Relaxed structures from a DFT study of a Si dangling bond (backed by two Si and one O) near the interface of Al-doped HfO2/SiO2 on Si(001)

They can include metastable forms and reference structures, such as a clean host or a free molecule. Learned potentials proposed many of the starting structures, and made any amorphous part.

A periodic cell (Al4H3Hf30O130Si122, charge -1), relaxed in r2SCAN:
289
Lattice="10.8885 0 0 0 10.8885 0 1.0586 -0.7859 38.2747" pbc="T T T"
O 2.989 2.776 0.119
Si 9.406 9.176 0.289
Si 1.963 1.537 0.394
Si 9.96 4.232 0.458
Si 1.227 6.485 0.517
Si 7.261 6.906 0.546
Si 6.465 0.75 0.56
Si 4.108 3.831 0.649
Si 4.821 9.916 0.631
Si 0.232 2.591 1.663
Si 0.109 8.112 1.738
Si 8.323 10.757 1.694
Si 5.647 2.567 1.844
Si 8.417 5.346 1.834
Si 2.879 5.41 1.829
Si 5.694 8.105 1.819
Si 2.998 10.829 1.774
Si 9.725 1.253 3.029
Si 1.544 3.961 3.14
Si 7.028 3.971 3.134
Si 4.281 6.76 3.14
Si 1.56 9.451 3.055
Si 4.267 1.278 3.246
Si 9.721 6.745 3.201
Si 7.062 9.413 3.208
Si 0.203 -0.082 4.435
Si 2.899 2.647 4.548
Si 8.401 2.615 4.467
Si 0.205 5.347 4.504
Si 5.649 5.358 4.473
Si 2.907 8.11 4.481
Si 5.662 10.785 4.537
Si 8.376 8.066 4.582
Si 1.573 6.718 5.847
Si 1.535 1.266 5.868
Si 7.029 1.282 5.856
Si 4.292 4.013 5.854
Si 9.726 3.99 5.864
Si 6.988 6.7 5.894
Si 4.271 9.44 5.882
Si 9.76 9.454 5.856
Si 2.909 -0.082 7.24
Si 8.385 -0.082 7.204
Si 5.65 2.643 7.206
Si 11.081 2.635 7.236
Si 8.361 5.341 7.244
Si 2.94 5.369 7.208
Si 0.208 8.075 7.21
Si 5.625 8.071 7.245
Si 4.292 1.291 8.59
Si 9.716 1.266 8.588
Si 1.584 4.009 8.57
Si 6.989 3.985 8.597
Si 4.269 6.707 8.603
Si 9.732 6.727 8.594
Si 1.543 9.427 8.587
Si 7.013 9.461 8.568
Si 11.064 -0.103 9.945
Si 8.342 2.606 9.938
Si 11.126 5.371 9.939
Si 2.901 8.072 9.94
Si 8.356 8.106 9.943
Si 5.668 -0.069 9.951
Si 2.925 2.65 9.954
Si 5.629 5.346 9.957
Si 9.751 3.962 11.22
Si 1.553 1.25 11.273
Si 4.284 3.995 11.349
Si 6.976 6.751 11.285
Si 4.27 9.444 11.254
Si 7.011 1.278 11.376
Si 1.574 6.733 11.356
Si 9.69 9.464 11.351
Si 8.415 5.365 12.511
Si 2.967 -0.063 12.617
Si 11.074 2.605 12.611
Si 5.625 2.62 12.73
Si 2.935 5.36 12.721
Si 5.573 8.102 12.658
Si 11.074 8.114 12.69
Si 8.34 -0.089 12.788
Si 7.045 4.092 13.915
Si 1.617 3.878 13.952
Si 9.698 6.7 13.966
Si 1.595 9.483 13.995
Si 4.188 1.326 14.086
Si 9.748 1.294 14.115
Si 4.286 6.724 14.135
Si 6.885 9.442 14.1
Si 10.919 5.071 15.156
Si 6.231 5.875 15.21
Si 7.885 7.608 15.153
Si 0.613 0.248 15.345
Si 8.595 3.009 15.277
Si 3.034 8.283 15.424
Si 5.215 10.559 15.428
Si 2.823 2.602 15.584
O 9.759 4.063 15.734
O 1.636 1.397 15.835
O 4.146 9.389 15.896
O 0.794 5.61 16.49
H 8.238 7.921 16.559
O 7.835 2.637 16.685
O 6.165 5.404 16.79
O 2.298 7.727 16.799
O 11.121 10.378 16.761
O 5.666 0.318 16.863
Si 1.188 6.774 17.505
O 9.773 1.423 17.898
O 10.719 7.576 17.886
Si 10.532 0.032 18.146
Si 8.342 2.123 18.122
O 4.036 5.108 18.233
Si 5.576 5.573 18.262
Si 5.991 0.165 18.432
O 7.267 1.112 18.734
O 6.413 9.531 18.746
O 9.507 9.79 18.684
O 5.667 7.085 18.811
O 1.728 6.096 18.885
O 8.22 7.589 18.975
Si 9.708 8.208 18.96
O 8.546 3.276 19.247
O 6.335 4.631 19.328
O 0.722 0.282 19.354
Si 2.952 5.179 19.409
Si 6.739 8.119 19.425
O 4.828 0.628 19.471
O 2.497 3.66 19.837
Si 7.555 4.104 20.206
O 10.358 8.042 20.437
O 3.601 5.847 20.747
O 8.463 5.337 20.794
Si 11.196 0.635 20.877
O 9.572 0.922 20.908
O 6.665 8.189 21.041
O 6.877 0.158 21.328
Si 2.263 3.039 21.307
Hf 4.921 0.75 21.432
O 1.007 2.013 21.361
O 6.907 3.248 21.447
Si 8.351 0.46 21.829
O 0.643 10.296 21.884
O 3.533 2.256 21.971
Si 8.996 5.781 22.235
O 1.902 7.88 22.166
Hf 10.829 8.461 22.247
O 3.866 10.21 22.173
O 1.928 4.308 22.284
O 10.589 5.733 22.522
Hf 3.014 6.342 22.531
Al 7.505 8.582 22.469
O 8.837 9.877 22.53
O 8.795 7.362 22.663
O 8.216 1.39 23.174
O 8.17 4.823 23.274
O 5.494 1.455 23.382
Hf 6.87 2.96 23.422
Al 0.72 4.687 23.537
O 4.205 7.621 23.463
Hf 2.865 9.353 23.588
O 6.88 8.985 24.066
O 0.774 8.767 24.234
O 1.894 5.844 24.263
Hf 3.83 2.066 24.449
O 5.131 3.777 24.368
O 10.415 3.84 24.536
O 2.601 0.368 24.571
Hf 8.582 -0.236 24.652
O 10.328 0.669 24.674
O 2.151 3.248 24.807
Hf 5.537 7.924 25.232
Hf 8.71 5.131 25.263
O 6.928 6.183 25.287
Hf 11.254 2.178 25.444
O 7.576 3.405 25.373
O 3.934 9.276 25.383
O 10.222 6.304 25.709
O 7.567 0.833 25.837
O 4.308 6.268 25.844
Hf 11.028 8.152 26.023
O 9.298 9.311 25.995
Hf 2.483 5.16 26.087
Hf 5.683 4.727 26.152
O 4.323 1.429 26.318
Hf 2.96 -0.184 26.658
O 1.532 1.399 26.883
O 3.9 4.001 26.952
O 1.509 6.751 27.028
O 6.32 8.501 27.017
O 10.065 2.269 27.143
O 0.955 4.233 27.13
O 1.458 9.306 27.107
Hf 8.067 2.221 27.163
O 8.676 4.684 27.344
O 6.275 3.219 27.566
O 9.939 7.636 27.826
O 6.134 5.85 27.896
Hf 10.432 5.648 27.995
Hf 8.677 9.243 28
O 3.861 9.051 28.198
O 7.957 0.343 28.31
Hf 4.42 2.408 28.293
O 3.142 0.739 28.542
Hf 0.963 2.58 28.513
Hf 2.067 7.964 28.647
Hf 5.618 7.668 28.723
O 3.623 6.597 29.014
O 10.195 9.939 29.045
O 2.742 3.309 29.193
Hf 7.112 4.693 29.186
O 7.629 8.241 29.349
O 7.974 2.806 29.416
O 5.445 0.914 29.461
O 10.826 4.077 29.47
O 11.646 6.587 29.602
O 5.22 3.873 29.808
O 8.923 5.749 29.777
Hf 3.889 -0.569 29.887
Hf 7.415 1.049 30.063
O 1.89 9.464 30.101
Hf 3.596 4.995 30.203
O 11.701 1.475 30.279
O 6.457 6.296 30.448
O 5.062 8.673 30.474
Hf 10.946 -0.454 30.734
Al 8.084 7.081 30.745
Hf 10.927 5.348 31.042
O 8.924 0.171 31.121
O 1.966 4.847 31.444
O 3.823 -0.058 31.775
O 6.568 0.314 31.821
O 4.044 6.129 31.793
Al 1.211 2.176 31.893
O 9.467 6.607 32.048
O 7.486 8.245 32.003
O 10.098 9.154 32.227
O 10.874 3.449 32.339
Hf 5.432 7.615 32.256
O 0.931 7.061 32.523
O 11.462 0.639 32.623
O 2.744 2.468 32.633
Si 5.149 0.014 32.655
Hf 7.974 10.024 32.744
Si 10.379 7.693 32.904
O 7.268 3.443 33.128
Hf 2.556 6.015 33.237
O 6.273 6.053 33.213
O 5.662 9.479 33.233
O 3.522 7.994 33.346
O 5.11 1.389 33.479
O 4.674 3.929 33.514
O 9.154 1.408 33.584
Si 3.931 2.486 33.709
Si 6.18 4.554 33.742
Si 10.684 0.926 34.025
Si 10.948 3.711 34.009
Si 8.287 2.716 34.192
O 1.054 4.918 34.191
O 9.412 3.848 34.541
O 10.104 7.97 34.496
O 11.406 2.248 34.629
O 7.611 -0.471 34.67
O 3.477 -0.444 34.655
Si 3.205 8.853 34.703
O 10.66 -0.359 34.979
O 3.474 5.853 34.99
O 1.621 8.623 34.966
O 3.5 2.111 35.239
O 6.595 4.569 35.288
O 7.487 2.047 35.413
Si 11.014 8.994 35.435
Si 7.073 0.52 35.839
Si 3.872 0.633 35.843
O 4.036 8.211 35.927
O 5.464 0.464 36.135
Si 3.901 6.633 36.321
Si 6.367 4.939 36.823
O 5.306 6.146 36.94
O 10.861 8.882 37.024
O 2.899 0.236 37.09
O 7.843 0.222 37.229
H 10.363 2.9 37.513
O 7.755 5.409 37.465
O 2.793 6.504 37.473
H 5.616 8.822 37.484
O 5.836 3.618 37.556
O 1.246 4.559 38.235
O 9.378 7.221 38.241

A periodic cell (Al4H3Hf30O130Si122, charge -1), relaxed in r2SCAN:
289
Lattice="10.8885 0 0 0 10.8885 0 1.0586 -0.7859 38.2747" pbc="T T T"
O 2.992 2.776 0.109
Si 9.404 9.182 0.286
Si 1.963 1.541 0.396
Si 9.964 4.236 0.455
Si 1.226 6.489 0.516
Si 7.264 6.91 0.545
Si 6.467 0.756 0.559
Si 4.106 3.835 0.644
Si 4.826 9.92 0.627
Si 0.234 2.597 1.662
Si 0.111 8.118 1.733
Si 8.325 10.763 1.691
Si 5.649 2.574 1.839
Si 2.88 5.414 1.824
Si 8.421 5.35 1.831
Si 5.699 8.109 1.817
Si 3.003 10.831 1.77
Si 9.732 1.255 3.024
Si 1.567 9.453 3.049
Si 1.547 3.966 3.135
Si 7.034 3.972 3.13
Si 4.286 6.761 3.135
Si 4.273 1.28 3.24
Si 9.726 6.748 3.198
Si 7.067 9.417 3.205
Si 0.212 -0.078 4.426
Si 2.903 2.649 4.538
Si 8.407 2.617 4.463
Si 0.212 5.351 4.501
Si 5.655 5.359 4.468
Si 2.913 8.112 4.476
Si 5.67 10.789 4.533
Si 8.386 8.072 4.578
Si 4.296 4.009 5.845
Si 1.582 6.721 5.844
Si 1.544 1.268 5.863
Si 7.039 1.282 5.853
Si 9.734 3.992 5.86
Si 6.998 6.702 5.886
Si 4.28 9.44 5.876
Si 9.773 9.46 5.85
Si 2.919 -0.079 7.233
Si 8.4 -0.079 7.201
Si 0.205 2.637 7.231
Si 5.655 2.643 7.196
Si 8.372 5.346 7.235
Si 2.949 5.369 7.198
Si 0.219 8.08 7.207
Si 5.639 8.072 7.236
Si 4.306 1.286 8.582
Si 9.736 1.266 8.584
Si 1.594 4.011 8.561
Si 6.997 3.985 8.578
Si 4.281 6.704 8.588
Si 9.746 6.73 8.586
Si 1.555 9.435 8.581
Si 7.029 9.461 8.559
Si 5.68 -0.08 9.935
Si 11.096 -0.087 9.947
Si 2.932 2.642 9.933
Si 8.346 2.61 9.906
Si 5.653 5.356 9.944
Si 11.132 5.371 9.922
Si 2.917 8.068 9.91
Si 8.375 8.111 9.936
Si 9.731 3.976 11.191
Si 4.295 9.412 11.231
Si 1.586 1.266 11.299
Si 7.037 1.272 11.342
Si 4.3 3.99 11.316
Si 1.588 6.74 11.323
Si 6.996 6.759 11.28
Si 9.716 9.468 11.346
Si 8.436 5.382 12.488
Si 2.987 -0.072 12.608
Si 11.073 2.604 12.593
Si 5.6 8.095 12.632
Si 5.693 2.652 12.684
Si 2.99 5.407 12.674
Si 11.107 8.111 12.682
Si 8.36 -0.075 12.777
Si 1.512 4.054 13.851
Si 7.086 4.11 13.909
Si 4.391 1.208 14.009
Si 9.709 6.718 13.965
Si 1.627 9.475 13.996
Si 9.769 1.297 14.118
Si 4.336 6.725 14.129
Si 6.92 9.428 14.083
Si 2.36 2.072 14.557
Si 7.911 7.618 15.147
Si 10.878 5.122 15.207
Si 6.274 5.882 15.2
Si 0.6 0.2 15.345
Si 8.604 3.002 15.277
Si 3.065 8.263 15.403
Si 5.295 10.488 15.458
O 9.771 4.052 15.755
O 1.653 1.371 15.888
O 4.17 9.374 15.896
O 0.807 5.584 16.536
H 8.29 7.964 16.54
O 7.834 2.63 16.683
O 6.198 5.391 16.779
O 2.331 7.703 16.779
O 11.134 10.354 16.783
O 5.708 0.272 16.886
Si 1.229 6.772 17.517
O 9.759 1.39 17.877
O 10.771 7.582 17.905
Si 8.345 2.114 18.119
Si 10.54 0.021 18.16
O 4.093 5.086 18.235
Si 5.634 5.567 18.259
Si 6.022 0.13 18.46
O 9.544 9.772 18.736
O 7.263 1.123 18.753
O 5.714 7.081 18.805
O 6.487 9.513 18.786
O 1.795 6.11 18.892
O 8.278 7.554 18.989
Si 9.761 8.188 18.994
O 8.582 3.26 19.244
O 6.403 4.643 19.331
O 0.728 0.325 19.358
Si 3.012 5.187 19.417
Si 6.801 8.087 19.443
O 4.83 0.565 19.474
O 2.549 3.662 19.813
Si 7.608 4.091 20.219
O 10.417 8.012 20.466
O 8.547 5.291 20.824
O 3.655 5.859 20.753
Si 11.197 0.682 20.878
O 9.571 0.941 20.933
O 6.735 8.128 21.061
O 6.883 0.143 21.325
O 0.996 2.072 21.348
Si 2.301 3.038 21.278
Hf 4.922 0.687 21.439
O 6.934 3.236 21.448
Si 8.352 0.437 21.838
O 3.537 2.195 21.923
O 0.664 10.341 21.878
O 1.909 7.853 22.205
O 3.897 10.134 22.196
O 2.025 4.319 22.254
Si 9.094 5.683 22.28
Hf 10.866 8.524 22.263
Hf 3.005 6.29 22.538
Al 7.598 8.487 22.481
O 8.859 9.842 22.508
O 10.644 5.487 22.633
O 8.921 7.292 22.688
O 8.182 1.35 23.195
O 8.159 4.788 23.294
O 5.463 1.433 23.386
Hf 6.848 2.948 23.421
O 4.214 7.547 23.508
Al 0.848 4.438 23.639
Hf 2.906 9.295 23.628
O 6.944 8.949 24.061
O 5.091 3.771 24.344
O 1.96 5.713 24.334
O 0.796 8.743 24.26
Hf 3.789 2.049 24.427
O 1.954 3.051 24.53
O 2.62 0.298 24.579
O 10.368 3.766 24.642
Hf 8.469 -0.288 24.662
O 10.273 0.526 24.657
Hf 5.577 7.89 25.249
Hf 8.751 5.082 25.265
O 6.926 6.159 25.284
Hf 11.192 2.037 25.411
O 7.521 3.403 25.386
O 3.976 9.244 25.414
O 10.2 6.318 25.781
O 7.539 0.836 25.863
O 4.341 6.315 25.934
Hf 10.985 8.198 26.05
O 9.232 9.295 26.019
Hf 5.69 4.699 26.14
Hf 2.512 5.33 26.207
O 4.305 1.43 26.301
Hf 2.973 -0.2 26.661
O 1.548 1.435 26.853
O 3.865 3.974 26.874
O 1.504 6.864 27.04
O 6.336 8.506 27.033
O 1.421 9.364 27.127
Hf 8.053 2.232 27.185
O 10.057 2.243 27.158
O 0.977 4.317 27.17
O 8.666 4.65 27.347
O 6.248 3.222 27.578
O 6.125 5.845 27.896
O 9.931 7.673 27.873
Hf 10.387 5.674 28.01
Hf 8.641 9.261 28.025
O 3.839 9.063 28.208
O 7.92 0.359 28.331
Hf 4.387 2.415 28.276
O 3.133 0.741 28.533
Hf 0.932 2.62 28.479
Hf 5.597 7.664 28.724
Hf 2.034 8.018 28.687
O 3.583 6.593 28.989
O 10.17 9.984 29.047
O 2.731 3.329 29.169
Hf 7.079 4.698 29.201
O 7.955 2.82 29.424
O 7.599 8.253 29.368
O 5.418 0.937 29.474
O 10.793 4.091 29.476
O 11.637 6.597 29.61
O 5.193 3.885 29.811
O 8.893 5.765 29.772
Hf 3.89 -0.542 29.898
Hf 7.389 1.07 30.083
O 1.87 9.506 30.121
Hf 3.567 5.004 30.205
O 11.689 1.516 30.265
O 6.43 6.307 30.45
O 5.034 8.676 30.471
Hf 10.924 -0.409 30.733
Al 8.06 7.091 30.754
Hf 10.91 5.357 31.047
O 8.901 0.198 31.132
O 1.946 4.843 31.449
O 3.805 -0.052 31.787
O 6.543 0.313 31.828
O 4.016 6.146 31.788
Al 1.197 2.21 31.883
O 9.451 6.625 32.042
O 7.464 8.255 32.012
O 10.083 9.174 32.216
O 10.851 3.471 32.345
Hf 5.409 7.627 32.262
O 0.916 7.073 32.518
O 11.445 0.672 32.614
O 2.73 2.482 32.635
Si 5.128 0.02 32.672
Hf 7.96 10.033 32.749
Si 10.366 7.713 32.896
O 7.253 3.454 33.124
Hf 2.538 6.027 33.243
O 6.251 6.061 33.207
O 5.641 9.484 33.247
O 3.504 8.005 33.346
O 5.096 1.403 33.481
O 4.658 3.94 33.517
O 9.14 1.427 33.589
Si 3.915 2.498 33.712
Si 6.165 4.564 33.742
Si 10.672 0.948 34.023
Si 10.928 3.73 34.016
Si 8.27 2.732 34.196
O 1.035 4.937 34.196
O 9.393 3.865 34.546
O 10.09 7.991 34.487
O 11.391 2.268 34.633
O 7.599 -0.459 34.67
O 3.465 -0.432 34.654
Si 3.192 8.865 34.705
O 10.655 -0.343 34.969
O 3.464 5.867 34.988
O 1.609 8.632 34.965
O 3.485 2.121 35.242
O 6.593 4.582 35.284
O 7.468 2.059 35.413
Si 11.002 9.01 35.431
Si 7.062 0.531 35.842
Si 3.86 0.643 35.847
O 4.027 8.223 35.925
O 5.452 0.471 36.133
Si 3.897 6.645 36.321
Si 6.365 4.949 36.821
O 5.306 6.158 36.93
O 10.848 8.897 37.019
O 2.888 0.24 37.09
O 7.838 0.233 37.225
H 10.366 2.902 37.511
O 5.828 3.627 37.548
O 7.753 5.414 37.463
O 2.793 6.512 37.473
H 5.626 8.823 37.48
O 1.249 4.562 38.227
O 9.381 7.223 38.235

A periodic cell (Al4H3Hf30O130Si122, net moment 1 μB), relaxed in r2SCAN:
289
Lattice="10.8885 0 0 0 10.8885 0 1.0586 -0.7859 38.2747" pbc="T T T"
O 2.987 2.786 0.135
Si 9.406 9.185 0.281
Si 1.964 1.543 0.394
Si 9.963 4.238 0.456
Si 1.229 6.494 0.514
Si 7.261 6.911 0.544
Si 6.467 0.759 0.554
Si 4.111 3.841 0.647
Si 4.822 9.924 0.629
Si 0.234 2.598 1.663
Si 0.11 8.122 1.732
Si 8.325 10.765 1.689
Si 5.65 2.574 1.842
Si 2.882 5.42 1.826
Si 8.42 5.354 1.832
Si 5.696 8.114 1.816
Si 3.002 10.837 1.774
Si 9.727 1.259 3.024
Si 1.564 9.457 3.05
Si 1.548 3.969 3.136
Si 7.032 3.977 3.13
Si 4.284 6.768 3.136
Si 4.271 1.286 3.244
Si 9.725 6.754 3.196
Si 7.065 9.421 3.202
Si 0.207 -0.075 4.428
Si 8.405 2.622 4.462
Si 2.904 2.657 4.545
Si 0.211 5.355 4.497
Si 5.654 5.367 4.466
Si 2.911 8.118 4.476
Si 5.668 10.793 4.532
Si 8.381 8.075 4.575
Si 4.299 4.022 5.849
Si 1.578 6.726 5.84
Si 9.766 9.462 5.849
Si 1.539 1.273 5.859
Si 7.035 1.288 5.85
Si 9.732 3.997 5.856
Si 6.994 6.707 5.885
Si 4.276 9.447 5.874
Si 2.915 -0.074 7.23
Si 8.393 -0.075 7.198
Si 11.087 2.642 7.226
Si 5.657 2.651 7.199
Si 8.369 5.349 7.233
Si 2.947 5.38 7.201
Si 0.214 8.082 7.203
Si 5.632 8.08 7.235
Si 4.299 1.296 8.578
Si 9.726 1.273 8.579
Si 1.59 4.016 8.556
Si 7 3.994 8.587
Si 4.278 6.718 8.595
Si 9.738 6.736 8.585
Si 1.55 9.437 8.577
Si 7.021 9.466 8.558
Si 5.676 -0.062 9.937
Si 11.07 -0.099 9.938
Si 8.353 2.614 9.927
Si 2.933 2.658 9.938
Si 5.645 5.36 9.946
Si 11.135 5.377 9.924
Si 2.909 8.085 9.929
Si 8.364 8.114 9.936
Si 9.755 3.976 11.21
Si 4.288 9.447 11.245
Si 1.563 1.259 11.261
Si 4.296 4.004 11.324
Si 1.577 6.746 11.336
Si 6.99 6.76 11.282
Si 9.698 9.469 11.347
Si 7.027 1.278 11.357
Si 8.43 5.378 12.512
Si 2.957 -0.077 12.601
Si 11.053 2.585 12.594
Si 5.666 2.655 12.699
Si 2.973 5.397 12.688
Si 5.586 8.107 12.656
Si 11.08 8.115 12.684
Si 8.346 -0.085 12.783
Si 1.546 3.981 13.871
Si 7.067 4.108 13.919
Si 4.302 1.257 14.026
Si 9.699 6.72 13.977
Si 1.601 9.474 13.995
Si 9.737 1.296 14.128
Si 4.304 6.734 14.138
Si 6.905 9.436 14.102
Si 2.746 2.513 15.219
Si 10.894 5.106 15.193
Si 6.243 5.877 15.223
Si 7.892 7.614 15.174
Si 0.596 0.223 15.337
Si 8.592 3.014 15.297
Si 3.042 8.279 15.423
Si 5.26 10.524 15.461
O 1.648 1.406 15.758
O 9.767 4.062 15.751
O 4.154 9.387 15.891
O 0.834 5.594 16.498
H 8.245 7.935 16.576
O 7.82 2.643 16.69
O 6.172 5.385 16.788
O 2.305 7.727 16.787
O 11.181 10.403 16.783
O 5.675 0.306 16.881
Si 1.207 6.775 17.517
O 9.755 1.405 17.851
O 10.731 7.566 17.872
Si 8.338 2.117 18.128
Si 10.539 0.04 18.16
O 4.062 5.091 18.23
Si 5.604 5.563 18.275
Si 6.001 0.141 18.463
O 7.266 1.107 18.737
O 6.45 9.512 18.749
O 9.534 9.776 18.674
O 5.697 7.08 18.801
O 1.765 6.111 18.884
O 8.254 7.573 18.97
Si 9.74 8.196 18.976
O 8.567 3.264 19.244
O 6.378 4.628 19.327
O 0.711 0.335 19.363
Si 2.982 5.187 19.42
Si 6.776 8.099 19.436
O 4.817 0.589 19.469
O 2.503 3.668 19.806
Si 7.587 4.09 20.225
O 10.405 8.039 20.438
O 3.632 5.861 20.743
O 8.513 5.305 20.811
Si 11.176 0.685 20.89
O 9.548 0.935 20.919
O 6.714 8.152 21.048
O 6.866 0.15 21.315
Si 2.277 3.044 21.28
Hf 4.905 0.708 21.448
O 0.973 2.075 21.355
O 6.922 3.231 21.447
Si 8.333 0.442 21.839
O 3.523 2.211 21.904
O 0.643 10.343 21.881
O 1.894 7.875 22.177
O 3.873 10.155 22.183
O 2.003 4.319 22.262
Si 9.065 5.702 22.267
Hf 10.847 8.517 22.257
Hf 2.989 6.319 22.533
Al 7.568 8.507 22.48
O 8.842 9.85 22.509
O 10.626 5.534 22.592
O 8.89 7.309 22.665
O 8.172 1.353 23.192
O 8.15 4.798 23.286
O 5.446 1.445 23.388
Hf 6.843 2.952 23.428
O 4.195 7.575 23.488
Al 0.817 4.501 23.618
Hf 2.881 9.324 23.621
O 6.922 8.951 24.062
O 0.775 8.756 24.241
O 5.101 3.777 24.349
O 1.917 5.783 24.296
Hf 3.796 2.069 24.471
O 2.607 0.335 24.576
O 2.007 3.168 24.642
O 10.37 3.784 24.608
Hf 8.495 -0.281 24.667
O 10.278 0.573 24.662
Hf 5.551 7.893 25.243
Hf 8.73 5.09 25.266
O 6.92 6.161 25.284
Hf 11.198 2.08 25.43
O 7.53 3.396 25.382
O 3.95 9.255 25.4
O 10.198 6.305 25.771
O 7.539 0.827 25.86
O 4.316 6.286 25.896
Hf 11.001 8.17 26.039
O 9.254 9.292 26.015
Hf 5.681 4.709 26.148
Hf 2.484 5.25 26.146
O 4.316 1.418 26.317
Hf 2.963 -0.199 26.67
O 1.545 1.425 26.861
O 3.867 3.96 26.879
O 1.52 6.816 27.024
O 6.306 8.497 27.02
O 1.429 9.339 27.115
Hf 8.05 2.224 27.183
O 10.054 2.245 27.155
O 0.959 4.285 27.163
O 8.66 4.653 27.349
O 6.25 3.22 27.576
O 6.119 5.844 27.896
O 9.961 7.666 27.868
Hf 10.395 5.658 28.009
Hf 8.673 9.26 28.025
O 3.837 9.064 28.203
O 7.932 0.35 28.327
Hf 4.396 2.412 28.292
O 3.127 0.743 28.544
Hf 0.944 2.602 28.497
Hf 5.6 7.667 28.723
Hf 2.041 7.992 28.669
O 3.6 6.602 29.005
O 10.19 9.983 29.048
O 2.732 3.328 29.177
Hf 7.087 4.695 29.195
O 7.954 2.812 29.422
O 7.614 8.247 29.352
O 5.423 0.929 29.474
O 10.798 4.076 29.481
O 11.649 6.577 29.608
O 5.196 3.883 29.811
O 8.903 5.759 29.768
Hf 3.881 -0.554 29.898
Hf 7.396 1.059 30.079
O 1.874 9.484 30.117
Hf 3.573 5.005 30.206
O 11.7 1.502 30.279
O 6.44 6.305 30.449
O 5.045 8.678 30.472
Hf 10.938 -0.423 30.742
Al 8.07 7.089 30.746
Hf 10.917 5.346 31.047
O 8.909 0.185 31.133
O 1.954 4.839 31.457
O 3.81 -0.055 31.788
O 6.553 0.314 31.831
O 4.027 6.138 31.795
Al 1.206 2.199 31.894
O 9.459 6.618 32.041
O 7.474 8.254 32.004
O 10.092 9.167 32.227
Hf 5.419 7.622 32.257
O 10.862 3.462 32.354
O 0.923 7.064 32.527
O 11.455 0.661 32.625
O 2.738 2.476 32.644
Si 5.137 0.015 32.668
Hf 7.968 10.028 32.747
Si 10.371 7.703 32.9
O 7.264 3.451 33.131
Hf 2.545 6.019 33.245
O 6.263 6.06 33.209
O 5.649 9.479 33.245
O 3.512 7.997 33.352
O 5.102 1.391 33.493
O 4.67 3.934 33.52
O 9.147 1.419 33.595
Si 3.925 2.493 33.716
Si 6.175 4.562 33.74
Si 10.679 0.94 34.03
Si 10.939 3.722 34.023
Si 8.28 2.726 34.198
O 1.048 4.927 34.209
O 10.098 7.98 34.494
O 11.398 2.259 34.644
O 9.403 3.858 34.556
O 7.603 -0.464 34.675
O 3.468 -0.438 34.662
Si 3.201 8.857 34.707
O 10.66 -0.349 34.979
O 3.473 5.857 34.996
O 1.619 8.625 34.979
O 3.496 2.12 35.25
O 6.593 4.584 35.288
O 7.475 2.058 35.418
Si 11.009 9.003 35.429
Si 7.066 0.53 35.838
Si 3.869 0.64 35.844
O 4.038 8.219 35.93
O 5.458 0.468 36.149
Si 3.903 6.642 36.321
Si 6.366 4.948 36.82
O 5.305 6.153 36.952
O 10.853 8.893 37.023
O 2.898 0.244 37.096
O 7.842 0.235 37.23
H 10.364 2.905 37.514
O 7.754 5.413 37.469
O 2.796 6.518 37.479
H 5.609 8.826 37.485
O 5.838 3.625 37.557
O 1.249 4.565 38.241
O 9.379 7.226 38.25
